Relaxed point defects in Al2O3 (Pbcn)

Each is one defect in a periodic cell, named by the atoms that it adds and removes. Nearby atoms may have rearranged, and its site needn't be the most stable one. Unless it was free, the lattice is the bulk crystal's, which may come from another functional.

P in place of one O atom (Al32O47P, charge -1), loosely relaxed in r2SCAN:
80
Lattice="0 9.5964 0 -7.0183 4.7982 -4.9391 -7.0183 4.7982 4.9391" pbc="T T T"
O -7.02 9.428 -3.716
O -7.084 14.054 -3.734
O -4.524 4.203 -2.972
P -5.84 6.724 -2.996
O -4.502 9.198 -2.965
O -5.934 11.503 -2.972
Al -7.887 5.999 -2.632
Al -9.8 8.393 -2.595
Al -7.816 10.831 -2.64
Al -9.796 13.176 -2.59
Al -4.039 5.913 -2.256
Al -6.187 8.672 -2.262
Al -4.246 10.87 -2.318
Al -6.245 13.244 -2.335
O -9.459 10.135 -1.972
O -8.144 12.499 -1.95
O -9.49 14.898 -1.961
O -8.235 7.759 -1.909
O -3.487 2.636 -1.231
O -7.069 4.984 -1.217
O -10.588 7.409 -1.229
O -3.422 7.433 -1.183
O -7.038 9.897 -1.236
O -10.568 12.234 -1.194
O -13.026 12.523 -0.655
O -11.603 10.076 -0.556
O -4.541 5.288 -0.459
O -4.604 10.114 -0.519
O -5.909 12.509 -0.517
O -11.625 14.874 -0.484
O -12.965 17.293 -0.515
O -5.939 7.775 -0.411
Al -0.755 3.601 -0.157
Al -7.803 8.39 -0.17
Al -0.81 8.38 -0.173
Al -9.734 10.817 -0.172
Al -2.761 10.799 -0.165
Al -7.79 13.205 -0.153
Al -9.781 15.566 -0.156
Al -2.732 6.002 -0.08
Al -13.313 10.743 0.007
Al -6.236 5.99 0.094
Al -13.269 15.589 0.143
Al -4.266 3.571 0.164
Al -11.301 8.382 0.155
Al -4.266 8.386 0.162
Al -6.252 10.81 0.158
Al -11.406 13.106 0.223
O -1.157 1.874 0.419
O -2.417 4.275 0.532
O -8.099 6.666 0.483
O -1.106 6.688 0.504
O -9.444 9.086 0.489
O -2.467 9.087 0.516
O -8.046 11.483 0.486
O -9.418 13.888 0.508
O -7.042 9.374 1.222
O -3.533 11.74 1.236
O -6.996 14.137 1.221
O -10.495 16.539 1.222
O -3.513 6.962 1.274
O -10.337 11.749 1.272
O -5.94 6.655 1.94
O -4.586 4.269 1.97
O -4.609 9.082 1.962
O -5.934 11.475 1.96
Al -7.778 5.973 2.262
Al -9.729 8.341 2.288
Al -7.775 10.786 2.305
Al -9.74 13.203 2.309
Al -4.294 6.001 2.631
Al -6.276 8.402 2.574
Al -4.298 10.794 2.636
Al -6.251 13.189 2.612
O -8.101 7.703 2.908
O -9.392 10.051 3.003
O -8.084 12.497 2.96
O -9.414 14.912 2.988
O -7.032 4.996 3.649
O -7.025 9.856 3.695

P in place of one O atom (Al32O47P, charge +1), loosely relaxed in r2SCAN:
80
Lattice="0 9.5964 0 -7.0183 4.7982 -4.9391 -7.0183 4.7982 4.9391" pbc="T T T"
O -7.083 14.066 -3.781
O -7.027 9.405 -3.69
O -4.515 4.197 -2.969
O -4.569 9.109 -2.969
O -5.942 11.491 -2.97
Al -8.12 6.05 -2.796
P -5.872 6.55 -2.765
Al -9.809 8.426 -2.595
Al -7.806 10.847 -2.618
Al -9.803 13.183 -2.594
Al -6.228 13.234 -2.38
Al -4.271 10.828 -2.331
Al -3.951 5.886 -2.242
Al -6.258 8.632 -2.229
O -8.21 7.755 -1.962
O -9.458 10.154 -1.963
O -8.086 12.612 -1.908
O -9.473 14.88 -1.915
O -6.765 5.464 -1.608
O -3.511 2.628 -1.227
O -10.566 7.417 -1.231
O -3.401 7.425 -1.169
O -7.06 9.899 -1.214
O -10.54 12.234 -1.205
O -11.613 10.075 -0.53
O -4.613 10.123 -0.522
O -12.974 12.478 -0.468
O -5.975 12.575 -0.537
O -11.609 14.896 -0.485
O -12.967 17.28 -0.528
O -4.522 5.302 -0.449
O -5.933 7.802 -0.392
Al -0.814 8.364 -0.206
Al -9.786 10.778 -0.155
Al -2.794 10.802 -0.197
Al -9.77 15.588 -0.151
Al -0.756 3.61 -0.137
Al -7.811 8.404 -0.138
Al -7.85 13.08 -0.079
Al -2.726 6.001 -0.041
Al -13.323 10.682 0.046
Al -6.194 6.05 0.141
Al -4.268 3.583 0.161
Al -11.301 8.361 0.155
Al -4.262 8.398 0.174
Al -6.25 10.794 0.163
Al -11.305 13.182 0.164
Al -13.265 15.581 0.162
O -1.158 1.864 0.404
O -2.418 4.27 0.541
O -8.09 6.661 0.463
O -1.099 6.691 0.527
O -9.453 9.063 0.5
O -2.461 9.11 0.531
O -8.11 11.426 0.518
O -9.438 13.867 0.516
O -6.997 14.171 1.102
O -7.031 9.361 1.25
O -10.499 16.518 1.232
O -3.514 6.976 1.284
O -3.507 11.727 1.254
O -10.474 11.75 1.253
O -5.941 11.486 1.933
O -4.597 4.276 1.968
O -5.936 6.667 1.977
O -4.603 9.091 1.988
Al -7.794 5.981 2.263
Al -9.722 8.313 2.3
Al -7.751 10.755 2.325
Al -9.769 13.187 2.331
Al -4.294 6.008 2.641
Al -6.259 8.395 2.62
Al -4.319 10.811 2.648
Al -6.253 13.201 2.588
O -8.082 7.687 2.945
O -8.083 12.495 2.926
O -9.351 10.034 3.005
O -9.445 14.899 2.974
O -7.033 4.991 3.613
O -6.988 9.823 3.717

P in place of one O atom (Al32O47P, charge +3), loosely relaxed in r2SCAN:
80
Lattice="0 9.5964 0 -7.0183 4.7982 -4.9391 -7.0183 4.7982 4.9391" pbc="T T T"
O -7.032 14.141 -3.719
O -4.591 4.17 -3.007
O -6.021 11.355 -3.036
O -5.822 6.528 -2.933
Al -9.911 8.429 -2.675
Al -8.063 11.02 -2.703
Al -7.755 5.949 -2.642
P -7.138 8.948 -2.577
Al -9.794 13.279 -2.594
Al -4.172 5.806 -2.412
Al -4.26 10.805 -2.36
Al -6.265 13.191 -2.344
Al -5.271 8.003 -2.053
O -8.197 7.794 -2.039
O -9.55 10.153 -1.993
O -8.147 12.607 -1.976
O -9.433 14.983 -1.995
O -3.504 2.612 -1.259
O -10.543 7.469 -1.271
O -3.648 7.519 -1.324
O -10.562 12.266 -1.264
O -7.004 5.046 -1.234
O -7.276 9.901 -1.202
O -4.702 10.038 -0.606
O -5.953 12.493 -0.562
O -11.614 14.942 -0.56
O -4.555 5.295 -0.543
O -11.606 10.129 -0.501
O -12.952 17.376 -0.533
O -5.937 7.703 -0.384
O -12.995 12.565 -0.415
Al -0.861 3.54 -0.289
Al -2.776 5.983 -0.175
Al -0.798 8.454 -0.186
Al -9.761 10.818 -0.167
Al -2.722 10.818 -0.183
Al -7.775 13.23 -0.167
Al -9.752 15.613 -0.186
Al -7.784 8.399 -0.025
Al -4.316 3.56 0.097
Al -11.28 8.401 0.118
Al -11.267 13.219 0.098
Al -13.21 15.724 0.057
Al -6.234 5.953 0.17
Al -13.242 10.777 0.15
Al -6.268 10.819 0.172
Al -4.248 8.427 0.263
O -9.407 13.887 0.426
O -1.063 1.9 0.525
O -2.386 4.281 0.497
O -8.102 6.688 0.482
O -1.104 6.692 0.465
O -9.447 9.085 0.507
O -2.463 9.111 0.491
O -8.091 11.504 0.5
O -3.499 6.976 1.206
O -10.494 11.747 1.228
O -3.564 11.756 1.173
O -7.019 14.161 1.232
O -10.536 16.533 1.192
O -7.008 9.392 1.277
O -11.436 13.935 1.813
O -4.618 4.309 1.914
O -5.938 6.701 2.002
O -4.587 9.119 1.972
O -5.959 11.496 1.986
Al -9.655 13.217 2.217
Al -7.771 5.987 2.306
Al -9.753 8.319 2.269
Al -7.787 10.801 2.329
Al -4.305 6.04 2.618
Al -6.222 8.421 2.649
Al -4.283 10.852 2.605
Al -6.254 13.233 2.616
O -8.1 7.712 2.932
O -9.447 10.089 2.968
O -8.123 12.511 2.986
O -9.422 14.917 2.964
O -7.024 5.059 3.703
O -7.051 9.826 3.815

P in place of one O atom (Al32O47P, atomic moments summing to 0.6 μB), loosely relaxed in r2SCAN:
80
Lattice="0 9.5964 0 -7.0183 4.7982 -4.9391 -7.0183 4.7982 4.9391" pbc="T T T"
O -7.026 9.418 -3.703
O -7.078 14.084 -3.74
O -4.53 4.201 -2.967
P -5.793 6.709 -2.969
O -4.532 9.161 -2.986
O -5.938 11.495 -2.971
Al -7.972 5.972 -2.685
Al -9.792 8.39 -2.604
Al -7.821 10.832 -2.635
Al -9.8 13.169 -2.61
Al -4.256 10.851 -2.329
Al -6.245 13.231 -2.342
Al -4.019 5.87 -2.218
Al -6.214 8.684 -2.237
O -9.463 10.126 -1.973
O -8.132 12.52 -1.957
O -9.507 14.886 -1.96
O -8.197 7.722 -1.939
O -7.028 5.061 -1.285
O -3.497 2.625 -1.234
O -10.573 7.416 -1.235
O -3.427 7.421 -1.184
O -7.066 9.898 -1.219
O -10.553 12.228 -1.218
O -12.99 12.513 -0.57
O -4.54 5.285 -0.459
O -11.615 10.079 -0.547
O -4.619 10.105 -0.531
O -5.934 12.516 -0.519
O -11.623 14.901 -0.504
O -12.97 17.296 -0.516
O -5.948 7.767 -0.422
Al -7.809 8.39 -0.158
Al -0.81 8.376 -0.182
Al -9.753 10.806 -0.171
Al -2.772 10.795 -0.176
Al -7.793 13.204 -0.172
Al -9.775 15.59 -0.163
Al -0.757 3.603 -0.145
Al -2.724 5.998 -0.066
Al -13.327 10.715 0.002
Al -6.237 5.993 0.115
Al -4.273 3.565 0.161
Al -11.302 8.377 0.152
Al -4.276 8.381 0.161
Al -6.265 10.806 0.162
Al -11.313 13.185 0.151
Al -13.273 15.59 0.15
O -1.147 1.862 0.433
O -2.416 4.268 0.532
O -8.105 6.668 0.488
O -1.102 6.688 0.508
O -9.453 9.08 0.49
O -2.465 9.087 0.513
O -8.09 11.489 0.495
O -9.437 13.883 0.491
O -7.045 9.366 1.233
O -3.532 11.733 1.231
O -7.008 14.144 1.194
O -10.503 16.534 1.221
O -3.519 6.959 1.268
O -10.447 11.755 1.25
O -4.593 4.263 1.963
O -5.942 6.657 1.957
O -4.614 9.078 1.964
O -5.946 11.476 1.952
Al -7.79 5.97 2.263
Al -9.725 8.326 2.29
Al -7.77 10.775 2.309
Al -9.755 13.19 2.316
Al -4.295 5.992 2.626
Al -6.273 8.396 2.597
Al -4.31 10.799 2.626
Al -6.259 13.191 2.598
O -8.093 7.69 2.936
O -9.379 10.043 2.998
O -8.093 12.49 2.952
O -9.436 14.905 2.976
O -7.046 4.989 3.638
O -7.016 9.841 3.705

P in place of one O atom (Al32O47P, charge +2, atomic moments summing to 0.6 μB), loosely relaxed in r2SCAN:
80
Lattice="0 9.5964 0 -7.0183 4.7982 -4.9391 -7.0183 4.7982 4.9391" pbc="T T T"
O -7.025 14.131 -3.711
O -4.578 4.194 -2.996
O -5.983 11.395 -3.015
O -5.83 6.525 -2.931
P -7.169 8.831 -2.945
Al -7.765 5.946 -2.654
Al -9.915 8.433 -2.669
Al -7.926 10.934 -2.559
Al -9.768 13.242 -2.607
Al -4.18 5.848 -2.384
Al -4.259 10.82 -2.365
Al -6.252 13.199 -2.332
O -8.21 7.795 -2.109
Al -5.342 8.071 -2.061
O -9.553 10.147 -1.988
O -8.125 12.588 -1.954
O -9.436 14.964 -2
O -3.511 2.613 -1.266
O -10.536 7.465 -1.266
O -3.682 7.538 -1.348
O -10.54 12.261 -1.266
O -7.01 5.051 -1.234
O -7.275 9.97 -1.086
O -4.673 10.044 -0.598
O -11.62 14.941 -0.558
O -4.569 5.31 -0.535
O -11.606 10.12 -0.504
O -12.959 12.519 -0.481
O -5.948 12.51 -0.535
O -12.949 17.37 -0.523
O -5.948 7.726 -0.397
Al -0.844 3.521 -0.257
Al -0.792 8.434 -0.165
Al -9.746 10.819 -0.162
Al -2.746 10.796 -0.188
Al -7.776 13.233 -0.158
Al -9.741 15.626 -0.188
Al -2.751 5.967 -0.133
Al -7.762 8.466 -0.093
Al -4.304 3.571 0.101
Al -11.272 8.404 0.127
Al -13.238 10.766 0.143
Al -11.263 13.215 0.09
Al -13.231 15.721 0.079
Al -6.248 5.977 0.164
Al -6.275 10.822 0.183
Al -4.253 8.415 0.252
O -9.409 13.903 0.425
O -1.083 1.834 0.483
O -2.447 4.254 0.479
O -8.095 6.722 0.454
O -1.084 6.672 0.52
O -9.449 9.098 0.514
O -2.459 9.084 0.489
O -8.113 11.549 0.568
O -3.515 6.973 1.198
O -3.572 11.742 1.176
O -10.509 11.755 1.219
O -7.033 14.171 1.238
O -10.523 16.545 1.192
O -7.016 9.392 1.307
O -11.439 13.953 1.804
O -4.627 4.304 1.925
O -5.94 6.695 1.984
O -4.585 9.109 1.969
O -5.959 11.498 2.001
Al -9.667 13.213 2.217
Al -7.773 5.992 2.307
Al -9.746 8.339 2.273
Al -7.785 10.802 2.345
Al -4.297 6.037 2.622
Al -6.228 8.414 2.646
Al -4.282 10.838 2.609
Al -6.257 13.236 2.622
O -8.104 7.71 2.944
O -9.449 10.108 2.986
O -8.134 12.508 3.02
O -9.42 14.915 2.957
O -7.017 5.045 3.698
O -7.051 9.823 3.819
